Crystal record: Sc2FeZn4Ge2 (I4/mmm)

This crystal was modelled from Sc2FeAl4Ge2 (I4/mmm; itself a constructed crystal) by replacing Al by Zn.

Method
We optimised the atoms and lattice with plane-wave r2SCAN in our DFT code, keeping the symmetry. For comparison we relaxed it with the hybrid HSE06 (our DFT code) and PBEsol (our DFT code).

Computing times, on virtual CPUs of a shared AMD EPYC server
Method | k-points | One run
r2SCAN (our DFT code) | 8×8×8 | 2.4 min on 1 CPU
PBEsol (our DFT code) | 8×8×8 | 70 s on 1 CPU
LAK (VASP) | 8×8×8 | not given
HSE06 (our DFT code) | 8×8×8 | 90 s on 16 CPUs
HISS (our DFT code) | 8×8×8 | 3.5 min on 16 CPUs
One run is the wall time to compute the 9-atom cell from scratch, at fixed geometry with those k-points, plus any analysis of its bands, orbitals and charges, which differs between methods.

r2SCAN tends to overstate a metal's moments. HSE06 tends to make a metal's bands too wide and its moments too large, so a GGA is often nearer to measurement. Bulk Sc2FeZn4Ge2 was computed with parallel spins. At its relaxed geometry under PBEsol, the lower of two antiparallel starts ends within 15 meV per magnetic atom, so the true order is left open.

Properties
Formation energy (eV/atom): r2SCAN gives −0.358, HSE06 gives −0.361, PBEsol gives −0.328
Spin moment per atom (μB): r2SCAN gives 0.24, HSE06 gives 0.27, PBEsol gives 0.20
Volume per atom (Å³): r2SCAN gives 16.90, HSE06 gives 17.39, PBEsol gives 16.41
Bulk modulus (GPa): r2SCAN gives 92, PBEsol gives 96

It has no band gap in r2SCAN. It has none in HSE06 or HISS either. GAM in the program VASP disagrees on the formation energy, giving −0.047 eV/atom.

Stability
At 0 K, PBEsol finds no imaginary vibration at the zone centre.

Structure
data_Sc2FeZn4Ge2
_symmetry_space_group_name_H-M 'I4/mmm'
_symmetry_Int_Tables_number 139
_cell_length_a 3.905
_cell_length_b 3.905
_cell_length_c 19.952
_cell_angle_alpha 90
_cell_angle_beta 90
_cell_angle_gamma 90
loop_
_atom_site_label
_atom_site_fract_x
_atom_site_fract_y
_atom_site_fract_z
Zn1 0 0.5 0.0766
Sc1 0 0 0.1888
Fe1 0 0 0
Ge1 0 0 0.329